Relaxed point defects in SnTi2O6 (P42/mnm)

Each is one defect in a periodic cell, named by the atoms that it adds and removes. Nearby atoms may have rearranged, and its site needn't be the most stable one. Unless it was free, the lattice is the bulk crystal's, which may come from another functional.

One O vacancy (O59Sn10Ti20, charge +2), loosely relaxed in r2SCAN:
89
Lattice="0 4.6534 9.1141 9.3069 4.6534 0 -4.6534 9.3069 0" pbc="T T T"
Sn 0.027 4.641 0.003
O 6.163 6.112 0.012
O -1.469 7.836 0.02
O 3.215 7.843 0.005
Sn -4.624 9.327 0.036
O 6.08 10.764 0.035
O 3.194 12.515 0.028
Ti 2.491 2.49 1.328
Ti -2.312 6.947 1.53
Ti 2.303 6.986 1.492
Ti 7.026 7.069 1.494
Ti 2.215 11.522 1.467
O 0.946 3.656 1.588
O 5.536 3.677 1.572
O 3.712 5.549 1.582
O -0.919 5.568 1.581
O 8.463 5.624 1.648
O 0.915 8.378 1.571
O 5.599 8.372 1.576
O -0.998 10.241 1.584
O 3.697 10.229 1.575
O -3.685 8.446 1.653
O 3.265 7.907 2.95
O 3.165 3.162 2.974
Ti 4.705 4.723 3.036
O 1.395 6.038 2.965
O 6.063 6.017 2.977
O -1.38 7.877 2.983
O 7.909 7.929 2.977
O 1.361 10.674 2.972
O 6.034 10.703 2.973
O 3.172 12.5 2.997
Ti 0.025 4.66 3.059
Ti -0.047 9.274 3.056
Ti 4.632 9.309 3.052
Ti 4.438 13.745 3.05
O 0.881 3.723 4.546
O 3.767 5.499 4.545
Sn 2.344 6.988 4.521
Sn 6.998 6.986 4.544
O 5.53 8.427 4.546
O -0.933 10.173 4.541
O 5.557 13.12 4.513
O 3.84 14.873 4.508
O -0.86 5.507 4.557
O 0.87 8.438 4.552
O 3.763 10.172 4.553
Sn 2.256 11.566 4.588
Sn 6.976 11.613 4.553
O 0.829 13.042 4.556
Sn -2.182 11.769 4.698
Ti -0.01 4.628 6.09
O 1.407 6.033 6.096
O -1.396 7.891 6.126
O 3.258 7.908 6.118
O 7.921 7.915 6.13
Ti -0.012 9.269 6.093
Ti 4.65 9.278 6.067
O -3.233 10.733 6.115
O 6.057 10.699 6.139
O 3.256 12.576 6.1
Ti 0.087 14.004 6.083
Ti 4.674 13.967 6.057
O 1.426 15.359 6.115
O 1.362 10.688 6.18
O -1.342 12.615 6.28
Ti 2.293 6.907 7.516
O 0.918 8.351 7.518
O 5.609 8.378 7.522
O -0.959 10.207 7.55
O 8.404 10.236 7.543
O 3.747 10.262 7.517
O 5.597 13.041 7.52
O 0.969 13.055 7.549
O -0.917 14.922 7.536
O 3.743 14.906 7.52
Ti -2.34 11.593 7.647
Ti 2.354 11.65 7.598
Ti 6.983 11.622 7.578
O -3.731 13.028 7.556
Ti 2.386 16.338 7.614
O 3.246 7.926 9.023
O 1.495 6.133 9.109
O -1.432 7.858 9.112
Sn 4.714 9.365 9.098
O 1.461 10.749 9.106
Sn -0.047 13.939 9.112
Sn 4.647 13.952 9.113
O 1.429 15.391 9.082

One Ti vacancy (O60Sn10Ti19, charge -4), loosely relaxed in r2SCAN:
89
Lattice="0 4.6534 9.1141 9.3069 4.6534 0 -4.6534 9.3069 0" pbc="T T T"
Sn -0.007 4.667 0.003
O 1.453 6.101 0.003
Sn 4.649 13.964 0.054
O 8.297 5.678 1.432
O -3.633 8.279 1.404
Ti 7.041 6.895 1.528
Ti 2.32 6.976 1.519
Ti -2.374 7.068 1.52
Ti 2.224 2.248 1.583
O 0.928 3.727 1.571
O 5.577 3.742 1.571
O -0.9 5.574 1.593
O 3.719 5.592 1.573
O 0.943 8.365 1.578
O 5.549 8.388 1.577
O -0.925 10.217 1.567
O 3.728 10.227 1.555
Ti 2.42 11.717 1.567
O 3.299 3.292 3.001
Ti 4.66 4.632 3.038
Ti -0.041 4.66 3.038
O 1.406 6.045 2.981
O 6.031 6.063 2.991
O -1.374 7.901 2.983
O 3.251 7.906 2.984
O 7.898 7.94 2.991
Ti -0.004 9.343 3.041
Ti 4.685 9.308 2.999
O 1.357 10.671 2.996
O 6.062 10.678 2.984
O -3.182 10.77 2.966
O 3.187 12.489 2.955
O 0.87 3.796 4.571
O -0.876 5.547 4.559
O 3.781 5.535 4.563
Sn -2.329 6.99 4.561
Sn 2.322 6.976 4.564
Sn 6.989 6.976 4.571
O 0.878 8.425 4.558
O 5.531 8.414 4.552
O -0.878 10.181 4.57
O 3.784 10.166 4.566
Sn 2.342 11.62 4.554
Sn -2.34 11.651 4.561
O 0.885 13.087 4.569
O 5.581 13.025 4.683
O 3.721 14.893 4.694
Ti 4.662 13.959 5.867
Ti -0.025 4.661 6.109
O 1.393 6.059 6.138
O 3.261 7.904 6.137
Ti -0.006 9.288 6.069
Ti 4.702 9.293 6.062
O 1.396 10.692 6.13
O 6.076 10.656 6.147
O -1.383 12.574 6.126
Ti -0.008 13.955 6.063
O -1.354 7.892 6.156
O 7.886 7.959 6.159
O -3.233 10.718 6.151
O 3.236 12.543 6.154
O 1.35 15.375 6.16
O 0.942 8.381 7.547
O 5.568 8.375 7.533
O -0.906 10.24 7.512
O 3.712 10.237 7.524
O -3.718 13.031 7.545
O 0.936 13.027 7.524
O 5.582 13.005 7.532
O -0.946 14.878 7.536
Ti 2.357 7.003 7.632
O 8.394 10.245 7.554
Ti -2.349 11.616 7.613
Ti 2.353 11.638 7.584
Ti 6.939 11.677 7.629
O 3.708 14.908 7.567
Ti 2.342 16.209 7.631
O 1.456 6.103 9.108
O -1.487 7.912 9.09
O 3.208 7.862 9.088
Sn 4.641 9.3 9.105
O 6.052 10.78 9.091
O -1.382 12.469 9.077
O 3.196 12.504 9.11
Sn 4.663 13.947 9.081
Sn 0.014 13.955 9.109
O 6.159 15.35 9.073
O 1.432 15.405 9.095
O 3.187 17.178 9.111

One Sn vacancy (O60Sn9Ti20, charge -4), loosely relaxed in r2SCAN:
89
Lattice="0 4.6534 9.1141 9.3069 4.6534 0 -4.6534 9.3069 0" pbc="T T T"
O -1.475 3.211 0.002
Sn -0.012 4.653 0.021
O 1.457 6.095 0
O 6.085 6.1 0.002
Sn 0.006 9.319 0.002
O 3.177 12.488 0
Ti 2.405 11.693 1.446
Ti 2.229 2.274 1.453
Ti 7.033 6.907 1.512
Ti -2.353 7.047 1.501
Ti 2.311 6.972 1.522
O 0.928 3.704 1.578
O 5.596 3.735 1.581
O -0.909 5.582 1.597
O 3.717 5.583 1.567
O 0.941 8.37 1.572
O 5.564 8.377 1.571
O -0.938 10.222 1.584
O 3.735 10.242 1.567
O 8.319 5.644 1.702
O -3.659 8.303 1.708
Ti 4.654 13.955 2.868
O 3.276 3.269 2.978
Ti 4.624 4.625 3.042
O 1.409 6.061 2.982
O 5.998 6.07 2.992
O -1.349 7.89 2.996
O 3.261 7.903 2.974
O 7.876 7.952 3.004
Ti 4.709 9.293 3.02
O -3.244 10.698 2.987
O 1.385 10.685 2.978
O 6.075 10.651 2.994
O 3.251 12.549 2.98
Ti -0.052 4.668 3.119
Ti 0.011 9.336 3.053
O 0.876 3.785 4.546
O -0.872 10.199 4.55
O 3.772 10.168 4.543
Sn 2.325 11.617 4.539
Sn -2.33 11.667 4.546
O 0.889 13.089 4.546
O 5.527 13.062 4.55
O 3.767 5.523 4.564
O -0.872 5.55 4.561
Sn 6.985 6.945 4.564
Sn -2.326 6.98 4.556
Sn 2.331 6.996 4.572
O 0.883 8.443 4.568
O 5.528 8.413 4.561
O 3.779 14.827 4.565
Ti 4.704 13.943 5.993
O 1.404 6.062 6.131
O 3.271 7.926 6.132
O 7.899 7.913 6.124
O -1.419 7.96 6.118
Ti -0.047 9.319 6.089
Ti 4.643 9.279 6.057
O -3.221 10.661 6.108
O 1.395 10.708 6.135
O 6.004 10.721 6.115
O -1.342 12.541 6.118
O 3.247 12.55 6.129
Ti 0.03 13.985 6.068
O 1.379 15.343 6.133
Ti 0.002 4.656 6.244
O 8.314 10.308 7.403
O -3.663 12.967 7.41
O 0.921 8.37 7.544
O 5.594 8.389 7.528
O -0.908 10.234 7.539
O 3.715 10.241 7.539
O 0.938 13.028 7.544
O 5.564 13.03 7.514
O -0.94 14.876 7.529
O 3.728 14.908 7.531
Ti 2.343 11.64 7.593
Ti 7.012 11.568 7.609
Ti -2.378 11.7 7.599
Ti 2.253 6.919 7.662
Ti 2.423 16.339 7.657
O 1.479 6.125 9.109
O 3.217 7.856 9.112
Sn 4.649 9.292 9.109
O -1.429 12.511 9.109
O 3.198 12.516 9.11
Sn 4.667 13.96 9.09
O 1.437 15.407 9.112
O 6.13 15.4 9.109

One interstitial O atom (O61Sn10Ti20, charge -2), loosely relaxed in r2SCAN:
91
Lattice="0 4.6534 9.1141 9.3069 4.6534 0 -4.6534 9.3069 0" pbc="T T T"
O 0.804 2.302 0.003
O 3.225 3.204 -0.001
Sn 0.1 4.436 0.004
O 1.449 6.062 0.003
O -2.34 10.089 0.001
Ti 2.251 2.24 1.418
O -0.9 5.528 1.543
Ti -2.293 6.912 1.493
Ti 2.257 7.01 1.514
Ti 6.942 6.958 1.516
O 0.918 8.4 1.509
Ti 2.314 11.661 1.481
O 5.603 3.721 1.565
O 3.717 5.6 1.582
O 8.383 5.561 1.574
O -3.707 8.347 1.583
O 5.565 8.356 1.59
O 3.745 10.244 1.57
O -0.775 10.364 1.736
O 1.071 3.856 1.753
O -3.244 10.688 2.944
O 3.276 3.267 2.974
Ti 4.574 4.637 3.043
Ti -0.014 4.683 3.044
O 6.061 6.049 2.963
O 1.37 6.139 3.014
O -1.353 7.883 2.96
O 3.243 7.936 2.985
O 7.929 7.915 2.965
Ti 0.048 9.312 3.045
Ti 4.624 9.317 3.045
O 1.49 10.676 2.986
O 6.085 10.681 2.976
O 3.282 12.571 2.975
Ti 4.651 13.933 3.025
O 3.783 5.53 4.55
Sn 6.996 6.973 4.533
O 5.532 8.419 4.546
O -0.864 10.181 4.529
Sn -2.305 11.633 4.528
O 0.906 13.1 4.513
O 3.815 14.845 4.54
O 0.898 3.772 4.575
O -0.858 5.534 4.589
Sn -2.3 6.98 4.555
Sn 2.348 6.983 4.603
O 0.916 8.447 4.587
O 3.805 10.203 4.562
Sn 2.351 11.654 4.556
O 5.543 13.067 4.553
Ti 0.024 4.595 6.077
O -1.381 7.912 6.148
O 3.29 7.923 6.143
O 7.919 7.911 6.117
Ti 4.635 9.246 6.073
Ti 0.014 9.311 6.062
O -3.22 10.679 6.117
O 6.068 10.702 6.131
O 1.363 10.794 6.12
O -1.357 12.526 6.145
O 3.254 12.599 6.141
Ti 4.666 13.949 6.06
Ti 0.1 13.955 6.075
O 1.486 15.327 6.112
O 1.4 6.039 6.177
O 3.866 5.7 7.357
O 1.079 8.51 7.378
O 5.609 8.384 7.533
O 8.374 10.213 7.547
O 3.717 10.254 7.521
O -3.719 12.998 7.525
O 5.568 13.012 7.517
O 3.752 14.909 7.537
O -0.903 10.175 7.584
Ti -2.237 11.556 7.589
Ti 2.286 11.623 7.622
Ti 6.974 11.586 7.584
O 0.916 13.057 7.589
Ti 2.385 16.316 7.635
Ti 2.257 6.883 7.703
Sn 0.169 4.776 9.111
O -1.571 7.898 9.112
Sn 4.632 9.308 9.112
O 6.088 10.742 9.113
O -1.379 12.389 9.109
O 3.194 12.507 9.112
Sn 4.658 13.943 9.11
Sn -0.176 14.062 9.105
O 1.444 15.427 9.103
O 6.117 15.377 9.112
O 3.254 17.184 9.111

One interstitial O atom (O61Sn10Ti20, charge -1, atomic moments summing to 0.9 μB), loosely relaxed in r2SCAN:
91
Lattice="0 4.6534 9.1141 9.3069 4.6534 0 -4.6534 9.3069 0" pbc="T T T"
O 0.819 2.157 0.008
Sn 0.039 4.604 0.001
O 1.46 6.107 0.002
O 3.22 7.857 0.001
Ti 2.254 2.256 1.434
Ti -2.324 6.965 1.503
Ti 2.308 6.997 1.522
Ti 6.954 6.972 1.508
Ti 2.31 11.639 1.505
O 5.604 3.712 1.568
O 8.366 5.548 1.584
O -0.913 5.584 1.571
O 3.731 5.587 1.577
O -3.729 8.34 1.589
O 0.953 8.383 1.556
O 5.592 8.371 1.584
O 3.752 10.242 1.579
O 1.023 3.854 1.668
O -0.794 10.31 1.651
O -3.247 10.695 2.94
O 3.268 3.26 2.954
Ti 4.597 4.635 3.045
Ti -0.005 4.686 3.038
O 1.397 6.111 3.012
O 6.059 6.052 2.959
O -1.369 7.911 2.973
O 3.273 7.921 2.988
O 7.937 7.915 2.962
Ti 0.014 9.315 3.046
Ti 4.64 9.322 3.047
O 1.465 10.686 2.985
O 6.08 10.694 2.98
O 3.279 12.562 2.981
Ti 4.631 13.945 3.042
Sn 6.997 6.975 4.531
O -0.859 10.193 4.536
Sn -2.305 11.64 4.528
O 0.901 13.093 4.527
O 3.808 14.842 4.545
O 0.896 3.779 4.56
O -0.857 5.54 4.577
O 3.788 5.527 4.553
Sn -2.304 6.982 4.561
Sn 2.35 6.989 4.595
O 0.908 8.446 4.58
O 5.542 8.423 4.555
O 3.8 10.187 4.564
Sn 2.35 11.646 4.56
O 5.551 13.08 4.553
Ti 0.015 4.603 6.062
O -1.373 7.915 6.147
O 7.921 7.907 6.114
Ti 4.651 9.247 6.071
Ti 0.029 9.31 6.065
O -3.224 10.694 6.113
O 6.064 10.708 6.138
O 1.392 10.76 6.127
O -1.371 12.561 6.133
O 3.28 12.58 6.136
Ti 4.689 13.943 6.066
Ti 0.073 13.958 6.072
O 1.464 15.34 6.112
O 1.402 6.041 6.175
O 3.281 7.909 6.161
O -0.797 14.957 7.449
O 5.611 8.373 7.535
O 1.023 8.5 7.454
O 3.731 10.241 7.53
O 8.363 10.203 7.534
O -3.74 12.989 7.516
O 0.953 13.038 7.546
O 5.595 13.029 7.525
O 3.758 14.905 7.532
O -0.917 10.233 7.552
Ti -2.268 11.607 7.58
Ti 2.34 11.619 7.614
Ti 6.991 11.594 7.589
Ti 2.375 16.289 7.606
Ti 2.268 6.895 7.684
O 3.212 7.841 9.112
O -1.489 7.888 9.11
Sn 4.646 9.294 9.112
O 6.1 10.75 9.111
O -1.404 12.473 9.107
Sn -4.606 13.975 9.112
Sn -0.022 13.99 9.108
Sn 4.67 13.954 9.113
O -2.511 14.76 9.108
O 1.485 15.405 9.106
O 6.126 15.403 9.111
O 3.23 17.162 9.11

One interstitial Ti atom (O60Sn10Ti21, charge +4), loosely relaxed in r2SCAN:
91
Lattice="0 4.6534 9.1141 9.3069 4.6534 0 -4.6534 9.3069 0" pbc="T T T"
O 3.162 7.837 0.004
O 1.596 1.294 0.195
O -1.603 7.998 0.175
Ti 2.411 2.72 1.445
Ti -2.407 6.577 1.444
Ti 2.319 11.643 1.414
O -0.904 5.563 1.542
Ti 2.343 6.87 1.48
Ti 6.95 7.104 1.482
O -0.79 10.321 1.537
O 5.44 12.944 1.543
O 0.909 3.733 1.553
O 5.562 3.686 1.562
O 3.727 5.544 1.562
O 8.37 5.633 1.589
O 0.929 8.332 1.585
O 5.578 8.42 1.555
O 3.74 10.282 1.571
Ti -2.329 9.31 1.755
O -1.522 8.043 2.882
O -3.133 10.567 2.893
O 3.245 3.282 2.998
O 1.405 6.009 2.965
O 6.069 6.054 2.958
O 3.236 7.905 2.962
O 7.899 7.958 2.963
O 1.472 10.676 2.983
O 6.067 10.675 3.001
O 3.175 12.587 2.989
Ti 0 4.656 3.128
Ti 4.762 4.688 3.056
Ti 0.294 9.278 3.111
Ti 4.531 9.287 3.061
Ti 4.345 13.989 3.11
O 0.86 3.723 4.532
O 3.821 5.521 4.535
O -0.853 5.589 4.538
Sn 2.36 6.918 4.546
Sn 6.945 7.041 4.541
O 5.488 8.437 4.537
O -0.806 10.169 4.519
O 3.771 10.192 4.549
Sn -2.28 11.594 4.544
Sn 6.944 11.673 4.544
O 5.47 13.114 4.513
O 0.902 8.36 4.581
Sn 2.321 11.63 4.591
O 0.87 13.06 4.551
O 3.748 14.908 4.58
Ti -0.004 4.644 6.062
O 1.441 5.981 6.13
O 3.257 7.872 6.149
O -1.45 7.966 6.101
O 7.903 7.954 6.118
Ti -0.042 9.338 6.091
Ti 4.691 9.299 6.072
O -3.237 10.72 6.13
O 1.417 10.65 6.142
O 6.049 10.708 6.121
O -1.424 12.592 6.131
O 3.262 12.582 6.138
Ti 4.684 13.921 6.076
Ti 0.019 13.981 6.061
O 1.394 15.365 6.118
O -0.911 5.657 7.48
Ti 2.355 6.943 7.528
O 0.897 8.281 7.522
O 5.59 8.376 7.505
O -0.907 10.301 7.525
O 3.753 10.255 7.517
Ti -2.361 11.713 7.54
O 0.925 12.967 7.483
O 5.551 13.023 7.52
O 3.725 14.921 7.509
Ti 2.346 16.27 7.545
Ti 2.36 11.586 7.58
Ti 6.967 11.66 7.571
O -3.765 13.044 7.557
O -0.899 14.866 7.555
O 3.204 7.946 9.023
O 6.103 15.321 9.018
O -1.466 7.891 9.094
Sn 0.01 9.294 9.053
Sn 4.725 9.344 9.086
Sn 9.195 9.382 9.078
O 1.462 10.718 9.101
O 6.144 10.784 9.104
Sn 0.108 13.892 9.067
Sn 4.568 13.936 9.093
O 1.503 15.377 9.085
O 3.15 17.211 9.091

One interstitial Sn atom (O60Sn11Ti20, charge +4), loosely relaxed in r2SCAN:
91
Lattice="0 4.6534 9.1141 9.3069 4.6534 0 -4.6534 9.3069 0" pbc="T T T"
O 3.167 7.834 0.006
O -1.558 7.968 0.146
O 1.55 1.331 0.16
Ti 2.326 11.644 1.424
Ti 2.412 2.783 1.491
O 0.92 3.777 1.549
O -0.916 5.526 1.538
Ti -2.42 6.513 1.478
Ti 2.345 6.855 1.483
Ti 6.957 7.115 1.474
O -0.698 10.359 1.535
O 5.352 12.906 1.537
O 5.564 3.683 1.569
O 3.718 5.526 1.56
O 8.349 5.639 1.59
O 0.954 8.326 1.585
O 5.591 8.438 1.552
Sn -2.325 9.308 1.626
O 3.742 10.287 1.576
O -1.482 7.95 2.878
O -3.17 10.655 2.885
O 3.257 3.311 3.028
O 1.399 6.017 2.973
O 6.064 6.066 2.957
O 3.244 7.894 2.964
O 7.904 7.953 2.968
O 6.058 10.647 3.027
O 1.487 10.666 2.994
O 3.164 12.6 3.001
Ti -0.004 4.662 3.141
Ti 4.783 4.69 3.064
Ti 0.312 9.264 3.11
Ti 4.523 9.281 3.067
Ti 4.335 14.006 3.114
O 0.862 3.732 4.536
O 3.826 5.529 4.537
O -0.852 5.585 4.547
Sn -2.354 7.034 4.544
Sn 6.942 7.04 4.546
O 5.484 8.433 4.541
O -0.818 10.148 4.5
O 3.762 10.184 4.55
Sn -2.294 11.577 4.541
O 5.488 13.142 4.493
Sn 2.362 6.919 4.554
O 0.914 8.363 4.594
Sn 2.32 11.633 4.6
O 0.873 13.067 4.559
O 3.73 14.899 4.593
Ti 0.011 4.636 6.065
O 1.447 5.976 6.136
O 7.909 7.946 6.117
O -1.449 7.976 6.109
Ti -0.041 9.338 6.085
Ti 4.688 9.302 6.071
O -3.244 10.716 6.135
O 1.413 10.653 6.145
O 6.036 10.725 6.108
O -1.433 12.585 6.123
O 3.282 12.568 6.138
Ti 4.685 13.919 6.076
Ti -0.014 13.981 6.066
O 1.38 15.369 6.122
O 3.264 7.87 6.154
Ti 2.357 6.951 7.539
O 0.904 8.286 7.514
O 5.594 8.381 7.5
O -0.912 10.303 7.519
O 3.752 10.25 7.521
O 8.375 10.311 7.46
Ti -2.369 11.706 7.543
O 0.944 12.966 7.462
O 5.549 13.028 7.525
O 3.726 14.919 7.502
Ti 2.344 16.266 7.53
Ti 2.369 11.583 7.579
Ti 6.947 11.657 7.559
O -3.77 13.049 7.573
O -0.897 14.854 7.573
O 3.205 7.941 9.031
Sn 0.01 9.293 9.042
O 6.104 15.32 9.018
O -1.459 7.882 9.085
Sn 4.731 9.336 9.086
Sn 9.136 9.386 9.07
O 1.455 10.726 9.097
O 6.137 10.788 9.103
Sn 0.171 13.888 9.059
Sn 4.563 13.945 9.092
O 1.534 15.373 9.082
O 3.12 17.214 9.086

O in place of one Ti atom (O61Sn10Ti19, charge -2), loosely relaxed in r2SCAN:
90
Lattice="0 4.6534 9.1141 9.3069 4.6534 0 -4.6534 9.3069 0" pbc="T T T"
O 1.477 1.412 0.015
Sn 9.246 4.706 0.03
O 1.449 6.109 0.008
O 3.182 7.865 0
Sn -0.029 9.284 -0.001
O -1.512 7.895 0.06
O 8.316 5.727 1.43
Ti 2.248 11.568 1.403
Ti -2.249 6.843 1.54
Ti 7.029 6.912 1.51
Ti 2.308 6.953 1.51
O 5.315 12.735 1.519
Ti 2.256 2.225 1.577
O 0.926 3.736 1.579
O 5.573 3.721 1.572
O -0.894 5.587 1.572
O 3.717 5.598 1.571
O 0.934 8.385 1.587
O 5.549 8.424 1.579
O -0.882 10.261 1.583
O 3.696 10.259 1.567
O 3.279 12.594 2.824
O 4.704 13.019 2.772
O 3.292 3.301 3.013
Ti 4.642 4.639 3.04
O 1.405 6.046 2.98
O 6.022 6.077 2.963
O -1.422 7.945 2.951
O 3.252 7.918 2.986
O 7.901 7.97 2.989
Ti 4.663 9.263 3.019
O 6.1 10.674 3.002
O -3.167 10.76 2.964
O 1.412 10.752 2.986
Ti 0.046 4.556 3.088
Ti -0.001 9.315 3.053
Sn 6.986 6.964 4.536
O 0.88 8.439 4.538
O 3.813 10.221 4.543
O 0.93 13.107 4.548
O 0.88 3.784 4.578
O 3.789 5.539 4.565
O -0.844 5.566 4.565
Sn -2.304 7.003 4.574
Sn 2.326 6.982 4.563
O 5.523 8.42 4.554
O -0.86 10.188 4.569
Sn -2.317 11.638 4.571
Sn 2.372 11.645 4.555
O 3.727 14.897 4.685
O 5.699 13.093 4.863
Ti 4.647 14.017 5.92
Ti -0.025 4.767 6.116
O 1.402 6.053 6.137
O 3.258 7.918 6.133
O 7.881 7.97 6.133
Ti 0.005 9.327 6.092
Ti 4.71 9.336 6.068
O 1.412 10.704 6.119
O 6.082 10.673 6.15
O -1.386 12.595 6.138
O 3.239 12.569 6.147
Ti 0.018 13.971 6.064
O 1.356 15.385 6.146
O -1.32 7.9 6.176
O -3.245 10.781 6.181
O 0.964 8.38 7.541
O 5.559 8.386 7.523
O -0.892 10.278 7.531
O 3.716 10.255 7.527
O 8.377 10.269 7.53
O 0.913 13.018 7.542
O -0.933 14.889 7.534
Ti 2.388 16.301 7.537
Ti 2.401 7.034 7.634
Ti -2.376 11.67 7.603
Ti 2.362 11.657 7.581
Ti 6.912 11.753 7.626
O -3.75 13.045 7.597
O 5.566 13.04 7.574
O 3.708 14.944 7.58
O -1.488 7.94 9.086
O 3.212 7.876 9.093
Sn 0.019 9.3 9.099
Sn 4.653 9.319 9.106
O 6.063 10.794 9.091
Sn 4.633 13.979 9.102
O 1.419 15.388 9.075
O 6.148 15.38 9.101
O 3.12 17.207 9.09

O in place of one Ti atom (O61Sn10Ti19, charge -4), loosely relaxed in r2SCAN:
90
Lattice="0 4.6534 9.1141 9.3069 4.6534 0 -4.6534 9.3069 0" pbc="T T T"
Sn -0.01 4.672 0.006
Sn 4.636 4.661 0.003
O 1.436 6.117 0.011
O 3.181 7.874 0.007
Sn 0.018 9.32 0.007
O 1.434 10.779 0.005
O 3.232 12.53 0.029
O -3.29 8.74 1.235
O 8.28 5.665 1.45
Ti 7.013 6.889 1.547
Ti -2.335 7.035 1.533
Ti 2.309 6.989 1.536
Ti 2.185 2.242 1.569
O 0.914 3.749 1.584
O 5.564 3.755 1.578
O -0.934 5.582 1.587
O 3.708 5.601 1.583
O 0.939 8.383 1.589
O 5.532 8.385 1.562
O -0.939 10.237 1.568
O 3.714 10.238 1.614
Ti 2.427 11.734 1.6
O 5.378 12.449 2.122
O 3.28 3.298 3.004
Ti 4.631 4.622 3.043
Ti -0.062 4.664 3.049
O 1.384 6.059 2.982
O 6.02 6.072 3.003
O -1.36 7.891 2.997
O 3.24 7.897 2.993
O 7.887 7.946 3.003
Ti 4.723 9.281 3.034
Ti -0.022 9.361 3.045
O 1.338 10.673 3.012
O -3.211 10.804 2.983
O 3.075 12.546 3.016
O 6.164 10.491 3.077
O 0.865 3.805 4.564
O 3.768 5.549 4.573
O -0.858 5.567 4.566
Sn 2.311 6.984 4.572
Sn 6.979 6.977 4.583
O 0.867 8.437 4.569
O 5.49 8.376 4.604
O -0.894 10.191 4.572
O 3.776 10.181 4.572
Sn 2.303 11.611 4.59
Sn 6.97 11.647 4.564
Sn -2.344 11.655 4.574
O 0.847 13.091 4.596
O 5.58 13.031 4.738
O 3.712 14.896 4.7
Ti 4.649 13.979 5.89
Ti -0.005 4.659 6.083
O 1.387 6.068 6.145
O 3.239 7.931 6.144
Ti -0.013 9.285 6.071
Ti 4.686 9.339 6.075
O -1.4 12.593 6.139
Ti -0.017 13.978 6.068
O -1.376 7.909 6.16
O 7.881 7.963 6.166
O -3.252 10.745 6.164
O 1.362 10.706 6.159
O 6.046 10.678 6.156
O 3.225 12.549 6.171
O 1.344 15.385 6.186
O 0.933 8.416 7.536
O 5.566 8.389 7.549
O -0.951 10.228 7.526
O 3.693 10.248 7.543
O 8.341 10.284 7.49
O -3.728 13.076 7.534
O 0.934 13.055 7.529
Ti 2.379 7.043 7.63
Ti -2.33 11.635 7.62
Ti 2.343 11.67 7.608
Ti 6.915 11.726 7.635
O 5.568 13.049 7.569
O -0.963 14.897 7.561
O 3.688 14.923 7.575
Ti 2.328 16.242 7.645
O 1.379 6.211 9.067
O -1.485 7.906 9.102
O 3.201 7.879 9.107
Sn 9.226 9.405 9.081
O 6.051 10.791 9.1
O -1.321 12.434 9.05
Sn 4.631 13.996 9.111
O 6.1 15.442 9.105

O in place of one Ti atom (O61Sn10Ti19, charge -1, atomic moments summing to 0.9 μB), loosely relaxed in r2SCAN:
90
Lattice="0 4.6534 9.1141 9.3069 4.6534 0 -4.6534 9.3069 0" pbc="T T T"
O 1.486 1.398 0.019
O 1.451 6.102 0.016
O 3.186 7.863 0.007
Sn -0.036 9.271 0.001
O 6.109 10.764 0.021
O -1.525 7.894 0.066
O 8.31 5.729 1.41
Ti 2.232 11.535 1.377
Ti -2.235 6.818 1.538
Ti 2.315 6.937 1.516
Ti 7.019 6.925 1.503
Ti 2.263 2.216 1.579
O 0.929 3.728 1.574
O 5.613 3.726 1.577
O -0.892 5.584 1.572
O 3.726 5.59 1.575
O 0.942 8.385 1.589
O 5.547 8.429 1.58
O -0.863 10.26 1.592
O 3.69 10.259 1.56
O 5.303 12.859 1.628
O 4.608 13.233 2.777
O 3.392 12.587 2.86
O 3.302 3.298 3.009
Ti 4.644 4.632 3.046
O 1.412 6.041 2.982
O 6.035 6.075 2.96
O -1.408 7.936 2.962
O 3.253 7.916 2.987
O 7.908 7.964 2.985
Ti -0.006 9.279 3.049
Ti 4.65 9.258 3.02
O 6.074 10.703 2.991
O -3.155 10.756 2.97
O 1.458 10.774 2.985
Ti 0.064 4.54 3.087
Sn 6.977 6.977 4.534
O 0.887 8.437 4.549
O 5.52 8.434 4.548
O 3.797 10.219 4.549
O 0.893 3.774 4.577
O 3.798 5.535 4.564
O -0.836 5.553 4.553
Sn -2.301 6.974 4.575
Sn 2.334 6.979 4.569
O -0.834 10.195 4.561
Sn -2.296 11.631 4.575
Sn 2.326 11.609 4.612
O 0.935 13.104 4.555
O 3.724 14.888 4.68
O 5.615 13.026 4.758
Ti 4.634 14.015 5.913
Ti 0.003 4.764 6.102
O 1.412 6.044 6.134
O -1.366 7.926 6.15
O 3.262 7.915 6.139
O 7.888 7.967 6.117
Ti -0.004 9.314 6.092
Ti 4.699 9.345 6.076
O 6.072 10.676 6.149
Ti 0.028 13.981 6.074
O 1.36 15.386 6.138
O -3.237 10.746 6.168
O 1.391 10.687 6.163
O -1.391 12.589 6.153
O 3.228 12.568 6.154
O 0.946 8.355 7.536
O 5.571 8.386 7.524
O -0.913 10.271 7.546
O 3.717 10.251 7.533
O 8.37 10.287 7.497
O 0.915 13.02 7.547
O -0.928 14.889 7.537
Ti 2.402 16.322 7.518
Ti 2.41 7.034 7.636
Ti -2.363 11.658 7.597
Ti 2.363 11.66 7.607
Ti 6.9 11.752 7.624
O -3.756 13.039 7.59
O 5.558 13.049 7.553
O 3.707 14.938 7.557
O -1.498 7.945 9.081
O 3.217 7.871 9.096
Sn 0.023 9.289 9.091
Sn 4.663 9.312 9.108
Sn 9.231 9.379 9.1
O 6.057 10.801 9.086
Sn 4.633 13.983 9.094
O 1.419 15.388 9.067
O 3.145 17.195 9.089
